Relaxed surfaces of LuOs3B2 (P6/mmm)

Miller indices refer to the conventional cell with roughly a = 5.5 Å, c = 3.1 Å. A slab's termination, or an adsorbate's site, needn't be the most stable one. Unless it was free, the lattice is the bulk crystal's, which may come from another functional.

A (10-10) slab (4 B, 2 Lu and 6 Os atoms), relaxed in RPBE with the first 6 atoms held:
12
Lattice="3.0352 0 0 0 5.551 0 0 0 23.2522" pbc="T T F"
Os 1.518 2.776 6.311
Lu 0 0 6.696
B 0 2.776 7.789
Os 1.518 1.388 8.774
Os 1.518 4.163 8.774
B 0 0 9.575
Os 1.518 0 11.157
Lu 0 2.776 11.182
B 0 0 12.787
Os 1.518 1.391 13.553
Os 1.518 4.16 13.553
B 0 2.776 13.917

A (10-10) slab (4 B, 2 Lu and 6 Os atoms), relaxed in RPBE with the first 6 atoms held:
12
Lattice="3.0352 0 0 0 5.551 0 0 0 23.2522" pbc="T T F"
B 0 2.776 6.83
Os 1.518 1.39 7.185
Os 1.518 4.161 7.185
B 0 0 7.952
Os 1.518 0 9.575
Lu 0 2.776 9.575
B 0 0 11.201
Os 1.518 1.451 11.906
Os 1.518 4.1 11.906
B 0 2.776 12.991
Lu 0 0 13.988
Os 1.518 2.776 14.437

A (10-10) slab with N added as an adsorbate (8 B, 4 Lu, 1 N and 12 Os atoms), relaxed in RPBE with the first 12 atoms held:
25
Lattice="-6.0705 0 0 -3.0352 -5.551 0 0 0 23.2522" pbc="T T F"
B -6.07 -2.776 6.83
B -3.035 -2.776 6.83
Os -7.588 -4.161 7.185
Os -4.553 -4.161 7.185
Os -4.553 -1.39 7.185
Os -1.518 -1.39 7.185
B -3.035 0 7.952
B 0 0 7.952
Lu -6.07 -2.776 9.575
Lu -3.035 -2.776 9.575
Os -4.553 0 9.575
Os -1.518 0 9.575
B -3.035 -5.529 11.185
B -3.035 -0.022 11.185
Os -7.56 -4.125 11.945
Os -4.581 -4.125 11.945
Os -4.581 -1.426 11.945
Os -1.489 -1.426 11.945
B -6.07 -2.776 12.855
B -3.035 -2.776 12.878
Lu -3.035 -5.253 14.041
Lu -3.035 -0.298 14.041
Os -7.478 -2.776 14.479
Os -4.663 -2.776 14.479
N -6.07 -2.776 15.712

A (10-10) slab with N added as an adsorbate (8 B, 4 Lu, 1 N and 12 Os atoms), relaxed in RPBE with the first 12 atoms held:
25
Lattice="-6.0705 0 0 -3.0352 -5.551 0 0 0 23.2522" pbc="T T F"
B -6.07 -2.776 6.83
B -3.035 -2.776 6.83
Os -7.588 -4.161 7.185
Os -4.553 -4.161 7.185
Os -4.553 -1.39 7.185
Os -1.518 -1.39 7.185
B -3.035 0 7.952
B 0 0 7.952
Lu -6.07 -2.776 9.575
Lu -3.035 -2.776 9.575
Os -4.553 0 9.575
Os -1.518 0 9.575
B -6.07 -0.025 11.181
B -3.035 -0.029 11.183
Os -7.605 -4.145 11.93
Os -4.536 -4.145 11.93
Os -4.57 -1.461 11.931
Os -1.501 -1.461 11.931
B -3.035 -2.765 12.815
B -6.07 -2.86 12.95
Lu -6.07 -5.472 13.926
Lu -6.07 -0.297 14.157
Os -4.432 -2.873 14.447
Os -1.639 -2.873 14.447
N -3.035 -3.68 15.456

A (10-10) slab (8 B, 4 Lu and 12 Os atoms), relaxed in RPBE with the first 12 atoms held:
24
Lattice="-6.0705 0 0 -3.0352 -5.551 0 0 0 23.2522" pbc="T T F"
B -6.07 -2.776 6.83
B -3.035 -2.776 6.83
Os -7.588 -4.161 7.185
Os -4.553 -4.161 7.185
Os -4.553 -1.39 7.185
Os -1.518 -1.39 7.185
B -3.035 0 7.952
B 0 0 7.952
Lu -6.07 -2.776 9.575
Lu -3.035 -2.776 9.575
Os -4.553 0 9.575
Os -1.518 0 9.575
B -3.035 -5.534 11.196
B -3.035 -0.017 11.196
Os -7.576 -4.104 11.905
Os -4.565 -4.104 11.905
Os -4.566 -1.447 11.906
Os -1.505 -1.447 11.906
B -3.035 -2.775 12.872
B -6.07 -2.775 13.049
Lu -6.07 -5.43 14.007
Lu -6.07 -0.121 14.008
Os -4.425 -2.776 14.421
Os -1.645 -2.776 14.421
